Relaxed structures: Fd-3m MgAl2O4(100) on P-4m2 Ga2AsP(100) [zincblende (110)]

2 cells of MgAl2O4(100) on 3 of Ga2AsP(100), with [011] along [001]; the film is strained by +2.9% and −2.4% in the plane and −0.3% along its normal. The learned potential PET-MAD placed the film on the substrate, for up to three pairs of terminations. DFT then relaxed up to 6 Å on each side of the interface, with the rest of the substrate held and the rest of the film rigid, and the same atoms of each slab alone.

The interface (36 Al, 18 As, 36 Ga, 18 Mg, 72 O and 18 P atoms), relaxed in r2SCAN+rVV10:
198
Lattice="0 5.5611 0 -11.7367 0 0 0 0 56" pbc="T T F"
P -9.78 2.947 7.266
P -5.868 2.947 7.266
P -1.956 2.947 7.266
Ga -7.826 1.808 7.807
Ga -3.914 1.808 7.807
Ga -0.001 1.808 7.807
Ga -9.775 4.116 9.334
Ga -5.863 4.116 9.334
Ga -1.951 4.116 9.334
As -11.732 5.553 9.378
As -7.82 5.553 9.378
As -3.907 5.553 9.378
Ga -11.735 1.444 11.348
Ga -7.823 1.444 11.348
Ga -3.91 1.444 11.348
P -9.779 2.796 11.335
P -5.867 2.796 11.335
P -1.955 2.796 11.335
As -7.824 0 13.296
As -3.912 0 13.296
As 0 0 13.296
Ga -9.781 4.122 13.296
Ga -5.868 4.122 13.296
Ga -1.956 4.122 13.296
Ga -7.824 1.439 15.252
Ga -3.912 1.439 15.252
Ga 0 1.439 15.252
P -9.781 2.781 15.252
P -5.868 2.781 15.252
P -1.956 2.781 15.252
As -7.824 0 17.208
As -3.912 0 17.208
As 0 0 17.208
Ga -9.781 4.122 17.208
Ga -5.868 4.122 17.208
Ga -1.956 4.122 17.208
Ga -7.824 1.439 19.164
Ga -3.912 1.439 19.164
Ga 0 1.439 19.164
P -9.781 2.781 19.164
P -5.868 2.781 19.164
P -1.956 2.781 19.164
As -7.824 0 21.12
As -3.912 0 21.12
As 0 0 21.12
Ga -9.781 4.122 21.12
Ga -5.868 4.122 21.12
Ga -1.956 4.122 21.12
Ga -7.824 1.439 23.076
Ga -3.912 1.439 23.076
Ga 0 1.439 23.076
P -9.781 2.781 23.076
P -5.868 2.781 23.076
P -1.956 2.781 23.076
As -3.894 0.004 25.044
As -0.02 0.004 25.044
Ga -9.801 4.139 25.003
Ga -5.85 4.138 25.003
As -7.825 5.549 25.008
Ga -1.957 4.108 25.065
Ga -7.826 1.498 26.9
P -9.82 2.758 26.906
P -5.832 2.758 26.906
Ga -3.892 1.376 27.049
Ga -0.023 1.376 27.049
P -1.958 2.762 27.061
As -7.825 0.07 28.816
Ga -9.668 4.142 28.796
Ga -5.983 4.141 28.797
As -11.676 5.557 29.073
As -3.976 5.557 29.072
Ga -1.959 3.704 29.249
O -9.468 2.928 30.23
O -6.184 2.929 30.231
Al -10.915 1.93 30.357
Al -4.74 1.928 30.358
O -3.272 2.889 30.365
O -0.644 2.893 30.366
Mg -1.961 0.642 31.108
Mg -7.839 0.561 31.231
O -10.776 1.899 32.131
O -4.875 1.9 32.133
Al -9.316 3.282 32.188
Al -6.337 3.283 32.187
O -10.77 4.394 32.211
O -4.882 4.394 32.211
O -7.826 2.043 32.348
Al -3.401 3.305 32.255
Al -0.516 3.306 32.255
O -7.827 4.522 32.262
O -1.958 4.58 32.267
O -1.958 2.007 32.441
Mg -10.773 0.382 33.317
Mg -4.881 0.382 33.316
O -9.113 3.265 34.124
O -6.54 3.265 34.124
O -3.241 3.293 34.153
O -0.675 3.293 34.153
Al -7.827 1.882 34.257
Al -1.958 1.887 34.285
Al -7.826 4.648 34.255
Al -1.958 4.677 34.273
O -9.117 0.479 34.359
O -6.535 0.481 34.36
O -3.256 0.489 34.385
O -0.66 0.49 34.386
Mg -10.754 3.264 35.197
Mg -4.899 3.264 35.197
O -7.83 1.731 36.174
O -1.962 1.731 36.174
O -7.823 4.801 36.175
O -1.954 4.801 36.175
Al -9.293 0.486 36.272
Al -6.359 0.485 36.272
Al -3.425 0.486 36.272
Al -0.491 0.485 36.272
O -10.764 1.732 36.37
O -4.895 1.732 36.37
O -10.757 4.801 36.37
O -4.889 4.801 36.37
Mg -7.827 3.266 37.327
Mg -1.958 3.266 37.327
O -9.464 0.483 38.171
O -6.19 0.488 38.171
O -3.596 0.483 38.171
O -0.322 0.488 38.171
Al -10.762 1.876 38.282
Al -4.894 1.876 38.282
Al -10.761 4.657 38.281
Al -4.893 4.657 38.281
O -9.464 3.264 38.392
O -6.19 3.268 38.392
O -3.596 3.264 38.392
O -0.322 3.268 38.392
Mg -7.828 0.485 39.236
Mg -1.959 0.485 39.236
O -10.757 2.021 40.194
O -4.889 2.021 40.194
O -10.764 4.512 40.193
O -4.896 4.512 40.193
Al -9.293 3.266 40.291
Al -6.359 3.266 40.291
Al -3.425 3.266 40.291
Al -0.491 3.266 40.291
O -7.823 2.02 40.388
O -1.954 2.02 40.388
O -7.829 4.512 40.389
O -1.961 4.512 40.389
Mg -10.761 0.485 41.346
Mg -4.893 0.485 41.346
O -9.124 3.269 42.189
O -6.53 3.263 42.189
O -3.256 3.269 42.189
O -0.662 3.263 42.189
Al -7.827 1.876 42.3
Al -1.959 1.876 42.3
Al -7.828 4.656 42.301
Al -1.959 4.656 42.301
O -9.124 0.487 42.411
O -6.53 0.483 42.411
O -3.256 0.487 42.411
O -0.662 0.483 42.411
Mg -10.761 3.332 43.235
Mg -4.892 3.332 43.235
O -7.836 1.741 44.206
O -1.968 1.741 44.206
O -7.831 4.792 44.228
O -1.962 4.792 44.228
Al -9.27 0.465 44.321
Al -6.362 0.494 44.294
Al -3.401 0.465 44.321
Al -0.493 0.494 44.294
O -10.689 1.753 44.316
O -4.821 1.753 44.316
O -10.753 4.835 44.441
O -4.885 4.835 44.441
Mg -7.97 3.256 45.404
Mg -2.102 3.256 45.404
O -6.174 0.622 46.126
O -0.305 0.622 46.126
Al -10.703 1.973 46.109
Al -4.835 1.973 46.109
O -9.463 0.562 46.364
O -3.595 0.562 46.364
O -6.231 3.201 46.399
O -0.362 3.201 46.399
O -9.617 3.361 46.504
O -3.749 3.361 46.504
Al -10.832 4.758 46.458
Al -4.964 4.758 46.458
Mg -7.528 0.594 47.574
Mg -1.66 0.594 47.574
Al -6.607 3.324 48.155
Al -0.738 3.324 48.155
O -5.985 4.893 48.24
O -0.117 4.893 48.24
O -7.467 2.055 48.749
O -1.599 2.055 48.749

The strained slab of Fd-3m MgAl2O4(100) alone (36 Al, 18 Mg and 72 O atoms), relaxed in r2SCAN+rVV10:
126
Lattice="0 5.5611 0 -11.7367 0 0 0 0 32" pbc="T T F"
O -9.412 0.859 6.545
O -3.544 0.859 6.545
O -6.484 2.101 7.131
O -0.615 2.101 7.131
Al -10.781 1.46 7.218
Al -4.913 1.461 7.218
Mg -7.913 0.711 7.663
Mg -2.045 0.71 7.663
Al -6.446 3.161 8.805
Al -0.578 3.161 8.805
O -10.837 4.369 8.765
O -4.969 4.369 8.765
O -10.634 1.949 8.94
O -4.766 1.949 8.94
O -7.88 4.514 8.867
O -2.012 4.514 8.867
O -7.967 2.019 9.137
O -2.098 2.019 9.137
Al -9.354 3.31 9.108
Al -3.486 3.31 9.108
Mg -10.752 0.325 10.001
Mg -4.883 0.325 10.001
O -6.564 3.273 10.801
O -0.695 3.273 10.801
O -9.14 3.341 10.922
O -3.272 3.341 10.922
Al -7.848 1.882 10.975
Al -1.98 1.882 10.975
Al -7.806 4.675 10.95
Al -1.938 4.675 10.95
O -9.127 0.478 11.087
O -6.527 0.484 11.06
O -3.259 0.478 11.087
O -0.659 0.484 11.06
Mg -10.818 3.252 11.919
Mg -4.95 3.252 11.919
O -7.829 1.724 12.878
O -1.961 1.724 12.878
O -7.822 4.795 12.879
O -1.954 4.795 12.879
Al -9.292 0.479 12.976
Al -6.358 0.478 12.976
Al -3.424 0.479 12.976
Al -0.49 0.478 12.976
O -10.763 1.724 13.074
O -4.894 1.724 13.074
O -10.756 4.794 13.074
O -4.888 4.794 13.074
Mg -7.826 3.259 14.031
Mg -1.958 3.259 14.031
O -9.463 0.476 14.875
O -6.189 0.481 14.875
O -3.595 0.476 14.875
O -0.321 0.481 14.875
Al -10.761 1.869 14.986
Al -4.893 1.869 14.986
Al -10.76 4.65 14.985
Al -4.892 4.65 14.985
O -9.464 3.257 15.096
O -6.189 3.261 15.097
O -3.595 3.257 15.096
O -0.321 3.261 15.097
Mg -7.827 0.478 15.94
Mg -1.959 0.478 15.94
O -10.756 2.014 16.898
O -4.888 2.014 16.898
O -10.764 4.505 16.897
O -4.895 4.505 16.897
Al -9.293 3.259 16.995
Al -6.358 3.259 16.995
Al -3.424 3.259 16.995
Al -0.49 3.259 16.995
O -7.822 2.013 17.093
O -1.954 2.013 17.093
O -7.828 4.505 17.093
O -1.96 4.505 17.093
Mg -10.76 0.478 18.05
Mg -4.892 0.478 18.05
O -9.124 3.261 18.893
O -6.529 3.256 18.893
O -3.255 3.261 18.893
O -0.661 3.256 18.893
Al -7.826 1.869 19.004
Al -1.958 1.869 19.004
Al -7.827 4.649 19.005
Al -1.959 4.649 19.005
O -9.124 0.48 19.115
O -6.529 0.476 19.115
O -3.255 0.48 19.115
O -0.661 0.476 19.115
Mg -10.76 3.325 19.939
Mg -4.891 3.325 19.939
O -7.836 1.734 20.91
O -1.967 1.734 20.91
O -7.83 4.785 20.932
O -1.962 4.785 20.932
Al -9.269 0.458 21.025
Al -6.361 0.487 20.998
Al -3.401 0.458 21.025
Al -0.493 0.487 20.998
O -10.688 1.746 21.02
O -4.82 1.746 21.02
O -10.752 4.828 21.145
O -4.884 4.828 21.145
Mg -7.969 3.249 22.108
Mg -2.101 3.249 22.108
O -6.173 0.615 22.831
O -0.305 0.615 22.831
Al -10.702 1.966 22.813
Al -4.834 1.966 22.813
O -9.462 0.555 23.068
O -3.594 0.555 23.068
O -6.23 3.194 23.103
O -0.362 3.194 23.103
O -9.616 3.354 23.209
O -3.748 3.354 23.209
Al -10.831 4.751 23.162
Al -4.963 4.751 23.162
Mg -7.527 0.587 24.278
Mg -1.659 0.587 24.278
Al -6.606 3.317 24.859
Al -0.738 3.317 24.859
O -5.985 4.886 24.944
O -0.116 4.886 24.944
O -7.466 2.048 25.453
O -1.598 2.048 25.453

The interface (36 Al, 18 As, 36 Ga, 18 Mg, 72 O and 18 P atoms), relaxed in r2SCAN+rVV10:
198
Lattice="0 5.5611 0 -11.7367 0 0 0 0 56" pbc="T T F"
As -7.824 0.17 7.026
As -3.912 0.17 7.026
As 0 0.17 7.026
Ga -9.781 4.547 7.762
Ga -5.869 4.547 7.762
Ga -1.956 4.547 7.762
Ga -11.73 1.435 9.148
Ga -7.818 1.435 9.148
Ga -3.906 1.435 9.148
P -9.775 2.784 9.295
P -5.863 2.784 9.295
P -1.951 2.784 9.295
As -11.733 0.038 11.188
As -7.821 0.038 11.188
As -3.908 0.038 11.188
Ga -9.776 4.15 11.246
Ga -5.864 4.15 11.246
Ga -1.952 4.15 11.246
Ga -7.824 1.439 13.173
Ga -3.912 1.439 13.173
Ga 0 1.439 13.173
P -9.781 2.781 13.173
P -5.868 2.781 13.173
P -1.956 2.781 13.173
As -7.824 0 15.129
As -3.912 0 15.129
As 0 0 15.129
Ga -9.781 4.122 15.129
Ga -5.868 4.122 15.129
Ga -1.956 4.122 15.129
Ga -7.824 1.439 17.085
Ga -3.912 1.439 17.085
Ga 0 1.439 17.085
P -9.781 2.781 17.085
P -5.868 2.781 17.085
P -1.956 2.781 17.085
As -7.824 0 19.042
As -3.912 0 19.042
As 0 0 19.042
Ga -9.781 4.122 19.042
Ga -5.868 4.122 19.042
Ga -1.956 4.122 19.042
Ga -7.824 1.439 20.998
Ga -3.912 1.439 20.998
Ga 0 1.439 20.998
P -9.781 2.781 20.998
P -5.868 2.781 20.998
P -1.956 2.781 20.998
As -7.824 0 22.954
As -3.912 0 22.954
As 0 0 22.954
Ga -9.781 4.122 22.954
Ga -5.868 4.122 22.954
Ga -1.956 4.122 22.954
Ga -3.896 1.434 24.922
Ga -0.015 1.418 24.922
Ga -7.833 1.456 24.884
P -9.797 2.768 24.881
P -5.854 2.772 24.895
P -1.961 2.794 24.946
Ga -5.883 4.14 26.816
As -7.832 5.559 26.794
As -3.903 0.023 26.922
Ga -9.75 4.061 26.859
As -11.717 5.533 26.875
Ga -1.946 4.096 26.955
Ga -7.924 1.423 28.744
Ga -11.617 1.504 28.773
P -6.042 2.92 28.849
Ga -4.219 1.463 28.872
P -9.719 2.885 28.877
P -1.915 2.816 29.012
O -7.862 0.108 30.129
O -4.817 0.152 30.174
O -11.504 0.284 30.194
Al -6.348 4.804 30.362
Al -0.665 4.359 30.491
Mg -9.662 5.133 31.002
O -11.099 3.645 31.343
Mg -3.522 5.462 31.567
O -1.752 4.486 31.922
O -6.474 4.022 31.994
O -9.594 1.469 32.522
O -6.733 1.607 32.492
O -1.028 1.775 32.538
Al -11.117 2.399 32.472
O -3.813 1.543 32.568
Al -8.15 2.675 32.589
Al -5.328 2.707 32.605
Al -2.463 2.866 32.611
O -9.004 4.221 32.638
O -3.992 3.964 32.658
Mg -0.963 0.028 33.414
Mg -6.905 5.45 33.353
O -10.929 2.817 34.274
Al -9.605 4.192 34.42
Al -9.649 1.363 34.524
Al -3.861 1.369 34.54
O -8.378 2.726 34.464
O -5.148 2.746 34.461
O -2.571 2.833 34.452
Al -3.907 4.173 34.549
O -11 5.56 34.525
O -5.186 5.544 34.6
O -2.561 5.56 34.601
O -8.362 0.017 34.684
Mg -0.853 2.763 35.429
Mg -6.769 2.743 35.512
O -9.715 1.227 36.422
O -3.846 1.227 36.422
O -9.722 4.297 36.422
O -3.854 4.297 36.422
Al -11.185 5.543 36.519
Al -8.251 5.543 36.519
Al -5.317 5.543 36.519
Al -2.383 5.543 36.519
O -6.781 1.227 36.617
O -0.912 1.227 36.617
O -6.787 4.297 36.618
O -0.919 4.297 36.618
Mg -9.719 2.762 37.574
Mg -3.85 2.762 37.574
O -11.356 5.545 38.418
O -8.082 5.54 38.418
O -5.488 5.545 38.418
O -2.214 5.54 38.418
Al -6.785 1.372 38.528
Al -0.916 1.372 38.528
Al -6.785 4.152 38.53
Al -0.917 4.152 38.53
O -11.356 2.765 38.639
O -8.082 2.76 38.64
O -5.488 2.765 38.639
O -2.214 2.76 38.64
Mg -9.72 5.543 39.483
Mg -3.851 5.543 39.483
O -6.788 1.517 40.44
O -0.919 1.517 40.44
O -6.78 4.007 40.441
O -0.912 4.007 40.441
Al -11.185 2.762 40.538
Al -8.251 2.762 40.538
Al -5.317 2.762 40.538
Al -2.382 2.762 40.538
O -9.721 1.516 40.636
O -3.853 1.516 40.636
O -9.715 4.008 40.636
O -3.846 4.008 40.636
Mg -6.784 5.543 41.593
Mg -0.916 5.543 41.593
O -11.016 2.76 42.437
O -8.422 2.765 42.437
O -5.148 2.76 42.437
O -2.554 2.765 42.437
Al -9.72 1.372 42.549
Al -3.851 1.372 42.549
Al -9.719 4.152 42.547
Al -3.85 4.152 42.547
O -11.016 5.541 42.659
O -8.422 5.545 42.658
O -5.148 5.541 42.659
O -2.554 5.545 42.658
Mg -6.784 2.696 43.482
Mg -0.916 2.696 43.482
O -9.723 1.236 44.476
O -3.854 1.236 44.476
O -9.728 4.287 44.453
O -3.86 4.287 44.453
Al -8.254 5.534 44.541
Al -2.385 5.534 44.541
Al -11.162 0.003 44.568
Al -5.293 0.003 44.568
O -6.712 4.275 44.563
O -0.844 4.275 44.563
O -6.777 1.193 44.689
O -0.908 1.193 44.689
Mg -9.862 2.773 45.651
Mg -3.994 2.773 45.651
Al -6.726 4.056 46.357
Al -0.858 4.056 46.357
O -8.066 5.406 46.374
O -2.197 5.406 46.374
O -8.123 2.828 46.646
O -2.254 2.828 46.646
O -11.355 5.466 46.611
O -5.487 5.466 46.611
Al -6.856 1.27 46.706
Al -0.987 1.27 46.706
O -11.509 2.667 46.752
O -5.641 2.667 46.752
Mg -9.42 5.435 47.822
Mg -3.552 5.435 47.822
Al -8.499 2.705 48.403
Al -2.63 2.705 48.403
O -7.877 1.135 48.487
O -2.009 1.135 48.487
O -9.359 3.973 48.997
O -3.491 3.973 48.997
